Relaxed structures from a DFT study of CCOH adsorbed on Cu(111)

They can include metastable forms and reference structures, such as a clean host or a free molecule. Learned potentials proposed many of the starting structures, and made any amorphous part.

A slab (C2Cu64HO), relaxed in rev-vdW-DF2 with the first 32 atoms held:
68
Lattice="10.2041 0 0 -5.102 8.837 0 0 0 22.5" pbc="T T F"
Cu 1.276 0.736 6
Cu 3.826 0.736 6
Cu 6.378 0.736 6
Cu 8.929 0.736 6
Cu 0 2.946 6
Cu 2.551 2.946 6
Cu 5.102 2.946 6
Cu 7.653 2.946 6
Cu -1.276 5.155 6
Cu 1.275 5.155 6
Cu 3.826 5.155 6
Cu 6.378 5.155 6
Cu -2.551 7.364 6
Cu 0 7.364 6
Cu 2.551 7.364 6
Cu 5.102 7.364 6
Cu 0 0 8.083
Cu 2.551 0 8.083
Cu 5.102 0 8.083
Cu 7.653 0 8.083
Cu -1.276 2.209 8.083
Cu 1.275 2.209 8.083
Cu 3.826 2.209 8.083
Cu 6.378 2.209 8.083
Cu -2.551 4.418 8.083
Cu 0 4.418 8.083
Cu 2.551 4.418 8.083
Cu 5.102 4.418 8.083
Cu -3.827 6.628 8.083
Cu -1.276 6.628 8.083
Cu 1.276 6.628 8.083
Cu 3.826 6.628 8.083
Cu 2.521 1.496 10.144
Cu 5.08 1.494 10.146
Cu 3.796 3.704 10.138
Cu -2.579 5.908 10.149
Cu 2.525 5.904 10.132
Cu 5.068 5.904 10.133
Cu -3.86 8.119 10.145
Cu 1.252 8.118 10.149
Cu -0.042 1.496 10.165
Cu 7.638 1.495 10.17
Cu -1.305 3.698 10.153
Cu 1.226 3.693 10.175
Cu 6.372 3.689 10.178
Cu -0.027 5.906 10.153
Cu -1.304 8.122 10.152
Cu 3.794 8.133 10.163
Cu 1.275 0.748 12.181
Cu 6.308 0.749 12.187
Cu 3.791 0.768 12.22
Cu 2.523 2.975 12.203
Cu 5.051 2.975 12.205
Cu -1.312 5.239 12.198
Cu 1.248 5.196 12.203
Cu 3.789 5.173 12.213
Cu 6.33 5.196 12.206
Cu -2.59 7.397 12.22
Cu -0.034 7.399 12.219
Cu 2.501 7.354 12.2
Cu 5.076 7.353 12.198
Cu 8.891 0.648 12.269
Cu -0.007 3.028 12.28
Cu 7.585 3.022 12.291
C -1.32 2.324 13.581
C 8.966 1.222 14.243
H 3.996 8.439 15.184
O 9.054 0.564 15.37

A slab (C2Cu64HO), relaxed in rev-vdW-DF2 with the first 32 atoms held:
68
Lattice="10.2041 0 0 -5.102 8.837 0 0 0 22.5" pbc="T T F"
Cu 1.276 0.736 6
Cu 3.826 0.736 6
Cu 6.378 0.736 6
Cu 8.929 0.736 6
Cu 0 2.946 6
Cu 2.551 2.946 6
Cu 5.102 2.946 6
Cu 7.653 2.946 6
Cu -1.276 5.155 6
Cu 1.275 5.155 6
Cu 3.826 5.155 6
Cu 6.378 5.155 6
Cu -2.551 7.364 6
Cu 0 7.364 6
Cu 2.551 7.364 6
Cu 5.102 7.364 6
Cu 0 0 8.083
Cu 2.551 0 8.083
Cu 5.102 0 8.083
Cu 7.653 0 8.083
Cu -1.276 2.209 8.083
Cu 1.275 2.209 8.083
Cu 3.826 2.209 8.083
Cu 6.378 2.209 8.083
Cu -2.551 4.418 8.083
Cu 0 4.418 8.083
Cu 2.551 4.418 8.083
Cu 5.102 4.418 8.083
Cu -3.827 6.628 8.083
Cu -1.276 6.628 8.083
Cu 1.276 6.628 8.083
Cu 3.826 6.628 8.083
Cu 2.521 1.496 10.144
Cu 5.08 1.494 10.146
Cu 3.796 3.704 10.138
Cu -2.579 5.908 10.149
Cu 2.525 5.904 10.133
Cu 5.068 5.904 10.133
Cu -3.86 8.119 10.144
Cu 1.252 8.118 10.15
Cu -0.041 1.496 10.164
Cu 7.638 1.495 10.17
Cu -1.305 3.698 10.153
Cu 1.226 3.693 10.174
Cu 6.372 3.688 10.179
Cu -0.027 5.907 10.153
Cu -1.304 8.122 10.152
Cu 3.794 8.133 10.163
Cu 1.276 0.748 12.181
Cu 6.309 0.749 12.187
Cu 3.791 0.769 12.22
Cu 2.523 2.975 12.203
Cu 5.05 2.975 12.206
Cu -1.312 5.24 12.198
Cu 1.248 5.197 12.203
Cu 3.789 5.174 12.213
Cu 6.33 5.197 12.207
Cu -2.589 7.397 12.221
Cu -0.034 7.399 12.219
Cu 2.501 7.354 12.2
Cu 5.076 7.353 12.197
Cu 8.893 0.648 12.269
Cu -0.007 3.029 12.278
Cu 7.585 3.022 12.293
C -1.325 2.325 13.582
C 9.006 1.225 14.24
H 4.112 8.448 15.177
O 9.14 0.57 15.364

A slab (C2Cu64HO), relaxed in rev-vdW-DF2 with the first 32 atoms held:
68
Lattice="10.2041 0 0 -5.102 8.837 0 0 0 22.5" pbc="T T F"
Cu 1.276 0.736 6
Cu 3.826 0.736 6
Cu 6.378 0.736 6
Cu 8.929 0.736 6
Cu 0 2.946 6
Cu 2.551 2.946 6
Cu 5.102 2.946 6
Cu 7.653 2.946 6
Cu -1.276 5.155 6
Cu 1.275 5.155 6
Cu 3.826 5.155 6
Cu 6.378 5.155 6
Cu -2.551 7.364 6
Cu 0 7.364 6
Cu 2.551 7.364 6
Cu 5.102 7.364 6
Cu 0 0 8.083
Cu 2.551 0 8.083
Cu 5.102 0 8.083
Cu 7.653 0 8.083
Cu -1.276 2.209 8.083
Cu 1.275 2.209 8.083
Cu 3.826 2.209 8.083
Cu 6.378 2.209 8.083
Cu -2.551 4.418 8.083
Cu 0 4.418 8.083
Cu 2.551 4.418 8.083
Cu 5.102 4.418 8.083
Cu -3.827 6.628 8.083
Cu -1.276 6.628 8.083
Cu 1.276 6.628 8.083
Cu 3.826 6.628 8.083
Cu 7.623 1.495 10.138
Cu -1.31 3.694 10.133
Cu 1.248 3.699 10.149
Cu 6.352 3.695 10.132
Cu -0.033 5.91 10.145
Cu 5.078 5.909 10.15
Cu 1.245 8.124 10.144
Cu 3.804 8.122 10.146
Cu -0.006 1.479 10.178
Cu 2.522 1.488 10.153
Cu 5.052 1.484 10.175
Cu 3.799 3.697 10.153
Cu -2.583 5.924 10.163
Cu 2.522 5.913 10.152
Cu -3.841 8.123 10.17
Cu -1.317 8.124 10.165
Cu 6.35 0.766 12.203
Cu 8.877 0.766 12.206
Cu -0.047 2.987 12.207
Cu 2.515 3.03 12.198
Cu 5.075 2.987 12.203
Cu 7.616 2.964 12.213
Cu -1.302 5.144 12.198
Cu 6.328 5.144 12.2
Cu 1.237 5.188 12.22
Cu 3.793 5.19 12.219
Cu 0 7.375 12.181
Cu 2.515 7.396 12.22
Cu 5.033 7.377 12.187
Cu 1.207 0.813 12.291
Cu 3.819 0.819 12.279
Cu -2.588 7.276 12.269
C 2.505 0.115 13.581
C -2.501 7.851 14.242
H -2.347 6.232 15.182
O -2.401 7.193 15.368

A slab (C2Cu64HO), relaxed in rev-vdW-DF2 with the first 32 atoms held:
68
Lattice="10.2041 0 0 -5.102 8.837 0 0 0 22.5" pbc="T T F"
Cu 1.276 0.736 6
Cu 3.826 0.736 6
Cu 6.378 0.736 6
Cu 8.929 0.736 6
Cu 0 2.946 6
Cu 2.551 2.946 6
Cu 5.102 2.946 6
Cu 7.653 2.946 6
Cu -1.276 5.155 6
Cu 1.275 5.155 6
Cu 3.826 5.155 6
Cu 6.378 5.155 6
Cu -2.551 7.364 6
Cu 0 7.364 6
Cu 2.551 7.364 6
Cu 5.102 7.364 6
Cu 0 0 8.083
Cu 2.551 0 8.083
Cu 5.102 0 8.083
Cu 7.653 0 8.083
Cu -1.276 2.209 8.083
Cu 1.275 2.209 8.083
Cu 3.826 2.209 8.083
Cu 6.378 2.209 8.083
Cu -2.551 4.418 8.083
Cu 0 4.418 8.083
Cu 2.551 4.418 8.083
Cu 5.102 4.418 8.083
Cu -3.827 6.628 8.083
Cu -1.276 6.628 8.083
Cu 1.276 6.628 8.083
Cu 3.826 6.628 8.083
Cu -0.026 1.492 10.149
Cu 5.069 1.488 10.148
Cu -1.301 3.703 10.146
Cu 3.797 3.699 10.148
Cu 6.348 3.703 10.148
Cu -2.585 5.917 10.133
Cu -3.856 8.118 10.135
Cu -1.315 8.118 10.133
Cu 1.245 8.113 10.146
Cu 3.797 8.114 10.15
Cu 2.517 1.514 10.177
Cu 7.623 1.49 10.152
Cu 1.257 3.71 10.172
Cu -0.016 5.901 10.167
Cu 2.519 5.894 10.171
Cu 5.051 5.901 10.176
Cu 1.234 0.745 12.202
Cu 3.796 0.744 12.202
Cu 6.346 0.751 12.22
Cu 8.895 0.756 12.219
Cu -0.064 2.943 12.186
Cu 5.116 2.938 12.196
Cu 7.625 2.966 12.219
Cu -1.354 5.186 12.205
Cu 6.356 5.178 12.202
Cu -2.597 7.391 12.215
Cu -0.066 7.417 12.204
Cu 2.521 7.422 12.186
Cu 5.074 7.396 12.202
Cu 2.54 2.914 12.283
Cu 1.138 5.236 12.283
Cu 3.849 5.179 12.279
C 2.597 4.389 13.579
C 1.654 4.969 14.245
H 0.294 5.815 15.226
O 1.121 5.315 15.388

A slab (C2Cu64HO), relaxed in rev-vdW-DF2 with the first 32 atoms held:
68
Lattice="10.2041 0 0 -5.102 8.837 0 0 0 22.5" pbc="T T F"
Cu 1.276 0.736 6
Cu 3.826 0.736 6
Cu 6.378 0.736 6
Cu 8.929 0.736 6
Cu 0 2.946 6
Cu 2.551 2.946 6
Cu 5.102 2.946 6
Cu 7.653 2.946 6
Cu -1.276 5.155 6
Cu 1.275 5.155 6
Cu 3.826 5.155 6
Cu 6.378 5.155 6
Cu -2.551 7.364 6
Cu 0 7.364 6
Cu 2.551 7.364 6
Cu 5.102 7.364 6
Cu 0 0 8.083
Cu 2.551 0 8.083
Cu 5.102 0 8.083
Cu 7.653 0 8.083
Cu -1.276 2.209 8.083
Cu 1.275 2.209 8.083
Cu 3.826 2.209 8.083
Cu 6.378 2.209 8.083
Cu -2.551 4.418 8.083
Cu 0 4.418 8.083
Cu 2.551 4.418 8.083
Cu 5.102 4.418 8.083
Cu -3.827 6.628 8.083
Cu -1.276 6.628 8.083
Cu 1.276 6.628 8.083
Cu 3.826 6.628 8.083
Cu 5.075 1.488 10.143
Cu -1.306 3.719 10.128
Cu 1.247 3.698 10.148
Cu 6.346 3.701 10.147
Cu -2.584 5.923 10.14
Cu -0.034 5.925 10.144
Cu -3.859 8.113 10.142
Cu 1.246 8.108 10.142
Cu -0.029 1.49 10.15
Cu 2.52 1.486 10.151
Cu 7.625 1.49 10.15
Cu 3.797 3.687 10.17
Cu 2.541 5.887 10.178
Cu 5.055 5.897 10.175
Cu 3.796 8.11 10.153
Cu -1.311 8.159 10.186
Cu 1.196 0.722 12.19
Cu 6.377 0.723 12.193
Cu 8.89 0.741 12.22
Cu 2.356 2.948 12.23
Cu 5.205 2.946 12.213
Cu -0.092 2.965 12.191
Cu 7.66 2.965 12.19
Cu -1.322 5.197 12.21
Cu 1.183 5.206 12.195
Cu 6.38 5.208 12.199
Cu -2.59 7.413 12.216
Cu -0.048 7.416 12.217
Cu 2.519 7.368 12.21
Cu 5.051 7.369 12.21
Cu 3.781 0.823 12.333
Cu 3.789 5.153 12.352
C 3.776 3.62 13.486
C 3.842 2.319 13.827
O 3.891 1.707 15.036
H 3.847 2.395 15.734
